Relaxed crystal structures

SrPtCd2 (Cmcm), relaxed in r2SCAN:
{"group": "Cmcm", "cell": {"a": 4.411, "b": 10.694, "c": 8.144}, "sites": [["Sr", "4c", 0, 0.063, 0.25], ["Pt", "4c", 0, 0.7768, 0.25], ["Cd", "8f", 0, 0.3513, 0.0552]]}

Nb2MoPt (Ama2), relaxed in r2SCAN:
{"group": "Ama2", "cell": {"a": 5.121, "b": 7.244, "c": 7.195}, "sites": [["Nb", "4a", 0, 0, 0.75], ["Nb", "4b", 0.25, 0.1273, 0.3593], ["Mo", "4b", 0.25, 0.8797, 0.1084], ["Pt", "4b", 0.25, 0.763, 0.4907]]}

Ti2NbPt (Ama2), relaxed in r2SCAN:
{"group": "Ama2", "cell": {"a": 5.122, "b": 7.149, "c": 7.136}, "sites": [["Ti", "4a", 0, 0, 0.75], ["Ti", "4b", 0.25, 0.1232, 0.3803], ["Nb", "4b", 0.25, 0.8731, 0.1299], ["Pt", "4b", 0.25, 0.7505, 0.5037]]}

Rh3Pt (I4/mmm), relaxed in r2SCAN:
{"group": "I4/mmm", "cell": {"a": 3.833, "c": 7.677}, "sites": [["Pt", "2a", 0, 0, 0], ["Rh", "2b", 0, 0, 0.5], ["Rh", "4d", 0, 0.5, 0.25]]}

RuRh2Pt (I-4m2), relaxed in r2SCAN:
{"group": "I-4m2", "cell": {"a": 3.817, "c": 7.7}, "sites": [["Pt", "2a", 0, 0, 0], ["Rh", "2b", 0, 0, 0.5], ["Ru", "2c", 0, 0.5, 0.25], ["Rh", "2d", 0, 0.5, 0.75]]}

Rh2IrPt (P-6m2), relaxed in r2SCAN:
{"group": "P-6m2", "cell": {"a": 2.718, "c": 8.921}, "sites": [["Pt", "1c", "1/3", "2/3", 0], ["Rh", "2g", 0, 0, 0.2573], ["Ir", "1f", "2/3", "1/3", 0.5]]}

Rh2IrPt (R3m), relaxed in r2SCAN:
{"group": "R3m", "cell": {"a": 2.721, "c": 26.694}, "sites": [["Pt", "3a", 0, 0, 0], ["Rh", "3a", 0, 0, 0.4183], ["Ir", "3a", 0, 0, 0.8324], ["Rh", "3a", 0, 0, 0.5809]]}

Rh2IrPt (P-3m1), relaxed in r2SCAN:
{"group": "P-3m1", "cell": {"a": 2.716, "c": 8.936}, "sites": [["Pt", "1a", 0, 0, 0], ["Rh", "2d", "1/3", "2/3", 0.2578], ["Ir", "1b", 0, 0, 0.5]]}

Rh2IrPt (P3m1), relaxed in r2SCAN:
{"group": "P3m1", "cell": {"a": 2.718, "c": 17.825}, "sites": [["Pt", "1a", 0, 0, 0], ["Rh", "1b", "1/3", "2/3", 0.1279], ["Ir", "1c", "2/3", "1/3", 0.2493], ["Rh", "1b", "1/3", "2/3", 0.3721], ["Pt", "1c", "2/3", "1/3", 0.5008], ["Rh", "1a", 0, 0, 0.6288], ["Ir", "1b", "1/3", "2/3", 0.7502], ["Rh", "1c", "2/3", "1/3", 0.8716]]}
